Relaxed structures from a DFT study of these cases:
- an O vacancy near the interface of amorphous Al2O3 on amorphous In3GaZn2O8
- an O vacancy with added H near the interface of amorphous Al2O3 on amorphous In3GaZn2O8

They can include metastable forms and reference structures, such as a clean host or a free molecule. Learned potentials proposed many of the starting structures, and made any amorphous part.

A periodic cell (Al52Ga10HIn30O157Zn20, charge +3), relaxed in HSE06:
270
Lattice="11 0 0 0 11 0 0 0 26.1985" pbc="T T T"
O 0.329 10.004 0.224
O 7.532 9.406 0.281
In 8.239 3.471 0.395
O 5.428 7.073 0.375
In 2.57 3.696 0.617
Zn 3.628 0.293 0.744
Zn 6.914 0.187 0.768
O 9.193 5.146 0.985
Ga 5.712 5.238 0.979
O 6.034 3.195 1.111
In 3.442 7.403 1.127
In 9.395 9.066 1.093
O 1.311 7.662 1.175
O 3.852 5.162 1.399
In 0.075 5.964 1.416
Zn 0.076 2.385 1.615
O 9.209 2.22 1.696
O 3.28 9.632 1.737
O 3.317 2.007 1.88
Zn 1.343 9.682 1.954
O 1.039 3.956 2.281
O 5.863 0.118 2.41
O 9.459 7.446 2.399
O 0.883 0.762 2.57
O 8.868 10.484 2.579
In 5.369 2.119 2.747
O 6.495 5.69 2.682
Zn 8.436 5.708 2.69
O 3.984 7.223 3.153
Ga 2.367 1.519 3.44
Zn 4.13 5.132 3.389
Ga 10.337 0.077 3.499
Zn 8.905 2.705 3.518
O 0.577 6.483 3.632
O 0.238 9.414 3.616
In 4.285 9.455 3.551
O 7.177 1.967 3.916
O 9.432 4.5 4.006
Ga 10.203 7.712 4.094
In 7.274 10.705 4.117
O 4.722 3.47 4.186
O 6.14 8.948 4.213
O 3.572 0.362 4.266
In 0.643 4.425 4.321
Zn 2.341 7.074 4.255
In 6.385 6.9 4.532
O 10.053 1.474 4.617
O 2.674 5.25 4.823
O 1.786 2.555 4.854
O 8.507 7.128 4.977
O 2.956 8.684 5.175
Zn 1.184 9.445 5.345
In 6.363 2.881 5.598
O 8.815 10.181 5.574
O 6.834 4.986 5.668
O 10.803 8.105 5.885
Zn 4.373 0.545 6.003
O 6.41 0.551 5.997
In 8.941 5.034 6.02
In 3.179 3.8 6.105
O 0.074 4.836 6.317
O 5.211 6.964 6.281
In 9.124 1.051 6.465
Zn 1.186 1.535 6.455
O 4.592 2.401 6.649
O 8.169 2.986 6.772
In 8.817 8.415 6.755
O 1.279 10.623 6.809
Zn 0.361 6.588 7.04
In 3.883 8.275 7.047
Zn 5.851 5.46 7.302
O 10.66 1.774 7.564
O 9.319 6.482 7.62
O 4.359 10.322 7.56
O 2.151 2.822 7.675
O 1.758 7.815 7.834
O 7.191 8.847 7.981
In 6.445 10.851 8.01
O 4.203 4.712 8.141
Ga 0.889 9.516 8.181
O 8.347 0.62 8.427
In 4.02 2.599 8.716
In 7.812 2.818 8.855
O 10.161 9.293 8.871
O 5.964 1.77 9.02
In 0.408 3.02 8.952
O 6.848 4.885 8.969
O 4.357 8.059 9.149
Zn 8.672 5.661 9.235
O 9.549 3.922 9.658
Zn 2.314 7.617 9.748
In 3.885 10.159 9.685
In 6.541 8.14 9.782
O 1.792 9.766 9.782
O 3.295 1.133 10.004
In 4.869 5.277 10.057
In 9.351 0.14 10.16
O 1.813 3.726 10.312
O 5.959 10.12 10.261
O 8.497 7.232 10.448
Ga 10.118 8.149 10.37
O 10.874 1.476 10.481
O 0.533 7.025 10.543
Zn 1.544 0.544 10.691
O 4.636 3.356 10.838
O 8.06 1.804 10.883
Zn 6.076 1.946 11.036
O 3.221 6.387 10.988
O 6 6.64 11.21
In 1.386 5.374 11.51
Ga 2.979 2.893 11.594
O 9.832 9.549 11.616
In 9.467 3.066 11.737
O 3.527 9.504 11.952
Zn 7.835 6.413 12.194
Zn 5.386 10.402 12.203
In 4.444 7.583 12.278
O 2.15 1.435 12.365
O 10.848 4.408 12.523
O 7.944 4.489 12.595
O 5.554 1.19 12.731
O 2.76 4.302 12.784
O 5.997 8.8 12.973
O 10.058 1.667 13.368
Ga 9.825 8.923 13.395
O 8.491 7.631 13.609
In 2.328 9.351 13.645
Ga 0.891 1.477 13.665
O 0.501 8.249 13.865
O 3.344 7.393 14.007
Al 0.12 4.302 14.244
Zn 3.088 5.399 14.209
Al 7.917 4.194 14.301
Ga 6.124 1.429 14.42
O 1.258 10.914 14.542
O 7.601 2.501 14.686
In 7.005 8.779 14.698
O 1.001 2.904 14.797
O 1.1 5.625 14.772
O 9.288 10.002 14.819
H 3.859 2.027 14.954
O 9.529 4.627 14.994
In 9.254 1.173 15.248
O 7.207 5.526 15.308
Al 0.586 7.235 15.334
O 6.557 10.89 15.299
O 4.708 2.201 15.372
O 3.047 9.39 15.638
O 3.927 5.787 15.939
O 5.554 7.625 15.917
Al 8.885 6.028 15.972
O 9.94 7.458 16.044
Al 3.6 7.681 15.969
Al 5.688 5.792 16.335
Al 1.808 10.52 16.274
O 2.803 3.644 16.513
O 1.882 7.134 16.5
Al 9.52 9.334 16.527
Al 1.234 2.692 16.622
O 10.428 2.15 16.715
O 2.075 1.15 16.838
Al 2.161 5.31 16.768
O 7.722 8.854 16.761
O 0.255 9.763 16.944
Al 4.356 3.028 16.97
O 8.593 0.145 17.069
O 5.717 4.135 17.14
Al 6.805 10.66 17.059
O 0.541 4.385 17.18
Al 9.844 3.675 17.457
O 8.867 5.201 17.508
O 5.406 9.738 17.522
Al 6.228 8.101 17.599
O 8.126 2.916 17.681
O 6.581 6.317 17.903
Al 7.261 4.437 18.035
O 3.944 7.725 17.972
O 2.541 10.227 18.158
O 4.221 1.982 18.348
Al 8.232 1.349 18.367
O 2.504 5.36 18.524
Al 4.017 9.402 18.483
O 6.593 0.755 18.567
Al 2.561 1.115 18.688
Al 0.826 9.603 18.686
O 1.424 2.563 18.804
Al 2.772 6.969 19.109
O 10.174 3.476 19.245
Al 1.108 4.384 19.152
O 10.131 9.079 19.245
O 1.369 8.021 19.284
O 6.711 8.363 19.299
O 0.02 5.747 19.514
O 0.777 0.196 19.581
O 9.339 0.946 19.624
Al 10.921 1.858 19.619
Al 7.193 6.684 19.718
Al 5.185 1.452 19.79
O 7.505 4.697 19.799
Al 9.425 5.026 20.01
Al 10.646 7.428 19.956
O 8.898 6.782 20.065
O 4.474 9.343 20.191
O 3.458 0.801 20.301
Al 9.445 10.299 20.3
Al 6.276 9.612 20.499
O 3.485 6.704 20.712
O 5.949 2.763 20.868
O 1.811 4.246 20.93
O 5.963 6.256 20.928
O 7.951 9.931 21.029
O 5.827 0.319 21.099
O 0.43 1.869 21.33
Al 6.143 4.515 21.304
Al 3.676 10.371 21.426
Al 0.859 0.153 21.504
O 1.978 9.808 21.541
O 9.827 4.607 21.67
Al 2.899 5.397 21.707
O 0.097 7.411 21.678
Al 4.877 7.397 21.811
O 10.331 10.364 21.791
Al 1.343 3.057 22.139
O 6.137 8.685 22.084
Al 6.567 1.601 22.206
O 4.338 4.464 22.237
Al 1.653 8.118 22.426
Al 0.071 5.731 22.565
O 8.187 2.254 22.681
O 3.515 8.353 22.655
Al 7.583 9.493 22.696
O 7.165 4.768 22.815
O 1.847 6.26 22.828
O 2.714 2.312 23
Al 8.814 4.058 23.009
O 4.028 10.93 23.156
O 0.972 0.342 23.445
O 0.626 4.02 23.366
O 7.036 0.03 23.493
Al 4.128 3.234 23.475
O 8.969 8.842 23.547
Al 10.425 9.945 23.486
O 5.576 2.233 23.613
O 5.066 6.644 23.59
Al 2.63 0.738 23.831
O 9.76 5.819 23.802
O 0.717 8.755 23.903
Al 6.485 5.755 24.134
Al 8.563 1.487 24.256
Al 4.086 7.982 24.262
Al 5.417 10.848 24.281
Al 9.202 7.308 24.466
O 9.817 0.281 24.605
O 9.346 3.29 24.622
O 7.477 7.079 24.812
O 5.341 9.144 24.826
Al 0.071 3.776 24.989
O 3.998 3.313 25.252
Al 0.538 0.533 25.369
O 2.775 7.953 25.383
O 2.364 0.464 25.506
Al 5.689 2.565 25.544
O 6.446 4.589 25.464
O 7.442 1.762 25.618
Al 0.974 8.341 25.654
O 5.186 0.745 25.802
O 10.222 7.703 25.836
Al 6.502 8.203 25.794
O 0.519 2.261 25.862
O 0.998 4.888 25.989

A periodic cell (Al52Ga10HIn30O157Zn20, charge +1), relaxed in HSE06:
270
Lattice="11 0 0 0 11 0 0 0 26.1985" pbc="T T T"
O 7.545 9.454 0.244
O 0.349 10.054 0.205
In 8.259 3.507 0.392
In 2.59 3.727 0.645
O 5.54 7.162 0.611
Zn 6.94 0.217 0.792
Zn 3.629 0.315 0.769
O 9.259 5.151 1.018
Ga 5.747 5.277 1.036
O 6.01 3.181 1.133
In 3.473 7.44 1.098
In 9.391 9.084 1.076
O 1.321 7.698 1.15
O 3.877 5.198 1.411
In 0.113 5.995 1.417
Zn 0.068 2.406 1.606
O 9.198 2.24 1.706
O 3.281 9.651 1.744
O 3.312 2.017 1.914
Zn 1.343 9.703 1.945
O 1.063 3.956 2.28
O 5.86 0.119 2.419
O 9.455 7.479 2.398
O 0.871 0.779 2.565
O 8.859 10.492 2.571
O 6.535 5.641 2.747
Zn 8.473 5.714 2.707
In 5.367 2.119 2.761
O 3.926 7.235 3.155
Zn 4.11 5.141 3.407
Ga 10.333 0.08 3.484
Ga 2.352 1.521 3.464
Zn 8.882 2.692 3.533
O 0.561 6.48 3.616
O 0.243 9.423 3.622
In 4.26 9.42 3.574
O 7.168 1.942 3.946
O 9.439 4.478 4.017
Ga 10.195 7.719 4.101
In 7.252 10.68 4.131
O 4.723 3.481 4.183
O 6.132 8.913 4.191
O 3.505 0.312 4.286
In 0.64 4.412 4.313
Zn 2.312 7.073 4.273
O 10.045 1.458 4.617
In 6.408 6.878 4.553
O 2.656 5.244 4.831
O 1.769 2.553 4.879
O 8.523 7.113 4.986
O 2.93 8.666 5.22
Zn 1.175 9.463 5.359
In 6.315 2.866 5.604
O 8.795 10.148 5.583
O 6.843 4.97 5.681
O 10.813 8.086 5.89
Zn 4.318 0.494 6.023
O 6.332 0.472 5.979
In 8.943 4.985 6.035
In 3.124 3.843 6.187
O 0.084 4.821 6.3
O 5.172 6.927 6.256
In 9.137 1.019 6.465
Zn 1.153 1.551 6.498
O 4.529 2.37 6.609
O 8.124 2.928 6.744
In 8.838 8.384 6.796
O 1.173 10.62 6.847
Zn 0.348 6.553 7.053
In 3.857 8.217 7.089
Zn 5.838 5.45 7.302
O 10.606 1.893 7.545
O 9.316 6.42 7.629
O 4.297 10.272 7.6
O 2.124 2.791 7.722
O 1.741 7.744 7.868
O 7.152 8.743 7.959
In 6.417 10.75 7.982
O 4.157 4.69 8.074
Ga 0.874 9.441 8.189
O 8.33 0.53 8.379
In 4.008 2.522 8.68
In 7.779 2.759 8.823
O 10.137 9.162 8.825
O 5.947 1.682 8.936
O 6.799 4.83 8.937
In 0.374 3.003 9.052
Zn 8.624 5.592 9.24
O 4.336 7.966 9.164
O 9.449 3.845 9.665
Zn 2.22 7.501 9.816
In 6.501 8.056 9.791
O 1.763 9.673 9.797
In 3.868 10.082 9.762
O 3.228 1.089 10.013
In 4.768 5.234 10.038
In 9.283 0.055 10.131
O 5.984 10.063 10.206
O 10.819 1.367 10.431
O 1.77 3.768 10.354
O 8.454 7.169 10.43
Ga 10.1 8.046 10.366
O 0.485 6.914 10.645
Zn 1.464 0.422 10.689
O 4.603 3.273 10.683
O 7.995 1.697 10.843
Zn 6.006 1.849 10.947
O 3.176 6.321 11.046
O 5.953 6.536 11.194
Ga 2.926 2.746 11.466
O 9.773 9.507 11.541
In 9.32 2.955 11.766
In 1.435 5.326 11.852
O 3.623 9.465 11.911
Zn 7.796 6.387 12.201
Zn 5.509 10.281 12.211
O 2.041 1.329 12.333
In 4.427 7.447 12.364
O 10.859 4.026 12.46
O 5.536 1.099 12.617
O 7.918 4.467 12.62
O 2.964 4.077 12.752
O 6.095 8.634 12.887
Ga 9.853 8.92 13.325
O 9.982 1.562 13.452
O 8.562 7.595 13.56
In 2.45 9.468 13.649
Ga 0.807 1.44 13.658
O 0.578 8.4 13.72
O 0.948 5.688 14.016
O 3.317 7.554 14.025
Al 0.028 4.24 14.181
Ga 5.992 1.485 14.33
Al 7.876 4.174 14.335
Zn 3.196 3.516 14.477
O 7.56 2.469 14.634
O 1.299 10.943 14.575
In 7.056 8.748 14.664
O 1.081 2.926 14.768
O 9.315 9.937 14.82
Al 0.756 7.12 14.946
O 9.504 4.582 15.014
O 4.658 2.433 15.102
O 6.439 10.81 15.068
In 9.121 1.103 15.318
O 7.213 5.544 15.312
O 3.063 9.404 15.72
O 10.192 7.307 15.827
Al 8.891 6.094 15.944
Al 3.619 7.629 15.865
O 5.623 7.677 15.928
O 4.015 5.796 15.974
O 1.883 6.941 16.252
Al 9.729 9.001 16.329
Al 1.813 10.525 16.277
Al 5.713 5.827 16.376
O 2.9 3.576 16.478
Al 1.213 2.694 16.648
O 8.05 8.38 16.612
O 10.389 2.165 16.672
Al 2.415 5.285 16.738
Al 6.413 0.107 16.848
H 5.973 1.631 16.788
O 2.023 1.149 16.873
Al 4.572 2.857 16.857
O 0.261 9.749 16.944
O 8.191 0.261 17.047
O 0.58 4.387 17.079
O 5.748 4.165 17.198
Al 9.819 3.685 17.433
O 8.861 5.224 17.488
Al 6.493 8.189 17.517
O 5.51 9.766 17.471
O 8.099 2.935 17.856
O 3.83 7.763 17.89
O 6.587 6.381 17.962
Al 7.26 4.489 18.092
O 2.578 10.277 18.212
O 4.204 2 18.372
Al 4.056 9.402 18.371
Al 8.055 1.324 18.466
O 2.506 5.364 18.494
Al 2.549 1.152 18.69
Al 0.815 9.664 18.684
O 1.42 2.614 18.771
O 6.512 0.604 19.043
Al 2.677 7.011 18.988
Al 1.078 4.437 19.098
O 10.222 3.555 19.226
O 1.309 8.06 19.207
O 6.814 8.51 19.261
O 10.134 9.146 19.289
O 0.015 5.816 19.48
O 0.793 0.249 19.58
O 9.367 0.999 19.552
Al 10.927 1.917 19.605
Al 7.199 6.796 19.72
Al 5.09 1.574 19.899
O 7.499 4.793 19.859
Al 10.642 7.495 19.946
Al 9.426 5.093 20.002
O 8.905 6.853 20.081
O 4.517 9.387 20.148
Al 6.376 9.96 20.294
Al 9.494 10.399 20.305
O 3.376 0.93 20.365
O 3.412 6.823 20.574
O 5.923 2.86 20.923
O 1.823 4.345 20.911
O 5.906 6.41 20.892
O 7.967 10.219 21.055
O 5.602 0.404 21.305
O 0.484 1.934 21.313
Al 6.113 4.658 21.327
Al 4.805 7.793 21.316
Al 0.954 0.214 21.501
Al 3.799 10.543 21.453
O 2.094 9.868 21.562
O 9.832 4.66 21.66
Al 2.931 5.526 21.652
O 0.136 7.47 21.656
O 10.416 10.425 21.773
O 6.152 8.824 21.955
Al 1.389 3.139 22.118
O 4.348 4.586 22.204
Al 6.505 1.706 22.28
Al 1.698 8.182 22.403
Al 0.1 5.785 22.547
O 3.608 8.282 22.606
Al 7.545 9.593 22.648
O 8.162 2.307 22.688
O 7.166 4.861 22.832
O 1.873 6.326 22.814
O 2.764 2.433 23.024
Al 8.808 4.112 22.993
O 4.003 10.958 23.256
O 1.024 0.436 23.45
O 0.639 4.077 23.353
O 7.012 0.093 23.54
Al 4.144 3.416 23.52
O 8.951 8.904 23.474
Al 10.426 9.988 23.456
O 5.586 2.402 23.669
O 9.792 5.894 23.782
Al 2.662 0.869 23.881
O 0.735 8.821 23.875
O 4.975 6.427 24.091
Al 6.525 5.761 24.237
Al 4.111 7.893 24.226
Al 8.546 1.515 24.251
Al 5.408 10.797 24.33
Al 9.21 7.384 24.422
O 9.826 0.322 24.567
O 9.344 3.352 24.604
O 7.517 7.119 24.837
O 5.353 9.097 24.809
Al 0.074 3.828 24.975
Al 0.543 0.587 25.348
O 4.015 3.379 25.301
O 2.789 8.03 25.361
O 2.363 0.593 25.552
O 7.457 1.783 25.637
Al 5.688 2.57 25.578
O 6.593 4.618 25.584
Al 0.992 8.4 25.631
O 5.19 0.752 25.813
O 10.23 7.779 25.795
Al 6.51 8.207 25.819
O 0.466 2.306 25.854
O 1.023 4.915 25.988

A periodic cell (Al52Ga10HIn30O157Zn20, charge +2, net moment 1 μB), relaxed in HSE06:
270
Lattice="11 0 0 0 11 0 0 0 26.1985" pbc="T T T"
O 7.545 9.447 0.247
O 0.347 10.05 0.212
In 8.273 3.503 0.383
In 2.59 3.72 0.641
O 5.546 7.158 0.636
Zn 6.94 0.221 0.747
Zn 3.632 0.302 0.757
O 9.255 5.149 1.037
Ga 5.747 5.267 1.041
O 6.012 3.18 1.138
In 3.476 7.43 1.104
In 9.4 9.09 1.054
O 1.323 7.697 1.163
O 3.874 5.191 1.422
In 0.104 6.002 1.401
Zn 0.081 2.392 1.609
O 9.209 2.239 1.711
O 3.276 9.65 1.754
O 3.321 2.002 1.917
Zn 1.337 9.694 1.949
O 1.077 3.937 2.293
O 5.883 0.114 2.396
O 9.443 7.492 2.396
O 0.876 0.771 2.601
O 8.88 10.499 2.556
Zn 8.466 5.722 2.711
In 5.371 2.108 2.754
O 6.529 5.627 2.763
O 3.91 7.225 3.178
Zn 4.077 5.121 3.411
Ga 10.337 0.066 3.507
Ga 2.375 1.512 3.467
Zn 8.886 2.682 3.527
O 0.544 6.469 3.624
O 0.247 9.412 3.64
In 4.219 9.404 3.589
O 7.17 1.931 3.962
O 9.439 4.463 4.026
In 7.248 10.633 4.04
Ga 10.184 7.723 4.09
O 4.703 3.462 4.188
O 6.086 8.918 4.237
O 3.566 0.331 4.3
In 0.63 4.408 4.311
Zn 2.289 7.066 4.283
In 6.372 6.867 4.54
O 10.035 1.434 4.669
O 1.766 2.534 4.89
O 2.635 5.232 4.855
O 8.501 7.079 4.972
O 2.885 8.679 5.236
Zn 1.128 9.455 5.404
O 8.794 10.06 5.481
In 6.302 2.899 5.59
O 6.823 4.967 5.692
O 10.794 8.05 5.894
Zn 4.414 0.482 6.02
O 6.484 0.51 6.045
In 8.927 4.998 6.019
In 3.108 3.814 6.197
O 5.144 6.897 6.25
O 0.077 4.759 6.337
In 8.882 0.95 6.351
Zn 1.109 1.532 6.447
O 4.53 2.35 6.621
O 8.143 2.95 6.741
In 8.817 8.35 6.772
O 0.998 10.652 6.879
Zn 0.34 6.524 7.054
In 3.854 8.207 7.078
Zn 5.82 5.441 7.315
O 10.467 2.033 7.442
O 9.31 6.401 7.625
O 4.336 10.255 7.57
O 2.063 2.73 7.732
O 1.724 7.743 7.859
O 7.166 8.733 7.959
In 6.435 10.736 8.048
O 4.136 4.647 8.08
Ga 0.843 9.428 8.217
O 8.381 0.537 8.358
In 4.014 2.493 8.688
In 7.799 2.767 8.822
O 6.799 4.821 8.937
O 10.116 9.146 8.853
O 5.982 1.687 8.953
In 0.415 3.103 9.086
O 4.362 7.943 9.141
Zn 8.619 5.596 9.243
O 9.479 3.852 9.667
Zn 2.196 7.502 9.813
In 6.514 8.027 9.788
O 1.79 9.632 9.791
In 3.897 10.027 9.758
O 3.309 1.026 9.979
In 4.736 5.231 10.044
In 9.31 0.045 10.133
O 10.936 1.275 10.084
O 6.018 10.043 10.202
O 1.821 3.839 10.366
O 8.448 7.157 10.446
Ga 10.086 8.046 10.395
Zn 1.546 0.43 10.632
O 4.599 3.264 10.693
O 0.468 6.907 10.65
O 8.049 1.701 10.83
Zn 6.015 1.828 10.947
O 3.168 6.348 11.041
O 5.944 6.519 11.192
Ga 2.939 2.821 11.513
O 9.775 9.521 11.556
In 9.245 3.021 11.832
In 1.428 5.38 11.89
O 3.644 9.467 11.912
Zn 7.77 6.423 12.232
Zn 5.523 10.272 12.225
O 2.008 1.394 12.268
In 4.434 7.441 12.375
O 10.864 4.02 12.453
O 5.577 1.091 12.619
O 7.882 4.492 12.644
O 2.984 4.15 12.781
O 6.112 8.618 12.881
Ga 9.853 8.939 13.347
O 9.986 1.559 13.41
Ga 0.815 1.464 13.643
O 8.564 7.612 13.576
In 2.454 9.46 13.647
O 0.577 8.411 13.723
O 0.918 5.712 14.009
O 3.313 7.545 14.023
Al 0.02 4.252 14.186
Ga 5.998 1.486 14.345
Al 7.857 4.191 14.365
Zn 3.222 3.585 14.506
O 1.327 10.967 14.546
O 7.574 2.473 14.618
In 7.043 8.756 14.68
O 1.085 2.942 14.755
O 9.318 9.957 14.832
O 9.494 4.604 15.007
Al 0.744 7.137 14.96
O 4.67 2.46 15.092
O 6.429 10.811 15.08
In 9.131 1.111 15.312
O 7.203 5.563 15.323
O 3.055 9.402 15.71
O 10.187 7.329 15.839
Al 3.613 7.629 15.871
O 5.612 7.681 15.932
O 4.006 5.792 15.972
Al 8.882 6.121 15.955
O 1.88 6.943 16.253
Al 9.72 9.022 16.35
Al 1.817 10.536 16.266
Al 5.703 5.833 16.39
O 2.902 3.58 16.484
Al 1.216 2.702 16.643
O 8.043 8.38 16.614
O 10.39 2.181 16.652
Al 2.401 5.287 16.75
H 5.985 1.643 16.767
Al 6.415 0.115 16.869
O 2.024 1.156 16.863
Al 4.578 2.861 16.857
O 0.265 9.766 16.934
O 8.198 0.265 17.044
O 0.584 4.398 17.064
O 5.75 4.17 17.201
Al 9.824 3.697 17.431
O 8.862 5.234 17.488
Al 6.486 8.192 17.525
O 5.506 9.769 17.474
O 8.105 2.943 17.85
O 3.827 7.766 17.89
O 6.583 6.387 17.967
Al 7.263 4.495 18.096
O 2.581 10.283 18.203
O 4.208 1.997 18.363
Al 4.054 9.404 18.377
Al 8.064 1.333 18.462
O 2.505 5.368 18.502
Al 2.551 1.155 18.684
Al 0.819 9.671 18.676
O 1.421 2.618 18.763
O 6.515 0.613 19.025
Al 2.676 7.016 18.994
Al 1.083 4.439 19.114
O 10.228 3.561 19.222
O 1.31 8.069 19.206
O 6.815 8.514 19.265
O 10.133 9.151 19.272
O 0.018 5.821 19.482
O 0.798 0.252 19.576
O 9.372 1.003 19.55
Al 10.931 1.92 19.606
Al 7.202 6.801 19.726
Al 5.094 1.58 19.892
O 7.503 4.799 19.862
Al 10.645 7.502 19.945
Al 9.43 5.099 20.006
O 8.909 6.859 20.084
O 4.518 9.389 20.152
Al 6.378 9.96 20.3
Al 9.496 10.399 20.299
O 3.38 0.936 20.359
O 3.412 6.827 20.578
O 5.923 2.868 20.919
O 1.827 4.345 20.915
O 5.909 6.416 20.899
O 7.971 10.22 21.055
O 5.611 0.412 21.299
O 0.489 1.934 21.311
Al 6.115 4.664 21.33
Al 4.805 7.797 21.319
Al 3.802 10.553 21.448
Al 0.957 0.213 21.496
O 2.101 9.871 21.565
O 9.838 4.658 21.66
Al 2.933 5.529 21.657
O 0.14 7.474 21.656
O 10.421 10.419 21.767
O 6.152 8.832 21.961
Al 1.394 3.137 22.12
O 4.35 4.592 22.212
Al 6.506 1.718 22.273
Al 1.703 8.181 22.403
Al 0.102 5.785 22.546
O 3.609 8.274 22.614
Al 7.553 9.592 22.648
O 8.165 2.308 22.687
O 7.169 4.861 22.835
O 1.872 6.325 22.818
O 2.768 2.43 23.026
Al 8.814 4.113 22.995
O 4.01 10.957 23.251
O 1.022 0.436 23.449
O 0.645 4.074 23.356
Al 10.431 9.983 23.449
O 7.023 0.092 23.548
Al 4.145 3.417 23.521
O 8.956 8.898 23.476
O 5.59 2.407 23.669
O 9.793 5.887 23.782
Al 2.664 0.862 23.876
O 0.742 8.822 23.879
O 4.979 6.423 24.122
Al 8.538 1.496 24.242
Al 6.53 5.756 24.242
Al 4.111 7.889 24.233
Al 5.412 10.791 24.323
Al 9.213 7.377 24.421
O 9.826 0.313 24.568
O 9.348 3.348 24.608
O 7.522 7.111 24.848
O 5.351 9.095 24.819
Al 0.079 3.818 24.973
Al 0.543 0.581 25.341
O 4.017 3.379 25.305
O 2.792 8.024 25.373
O 2.363 0.577 25.548
O 7.461 1.782 25.638
Al 5.692 2.576 25.575
O 6.597 4.609 25.59
Al 0.999 8.396 25.631
O 5.192 0.752 25.807
O 10.242 7.761 25.797
Al 6.508 8.198 25.823
O 0.476 2.299 25.859
O 1.019 4.907 25.997
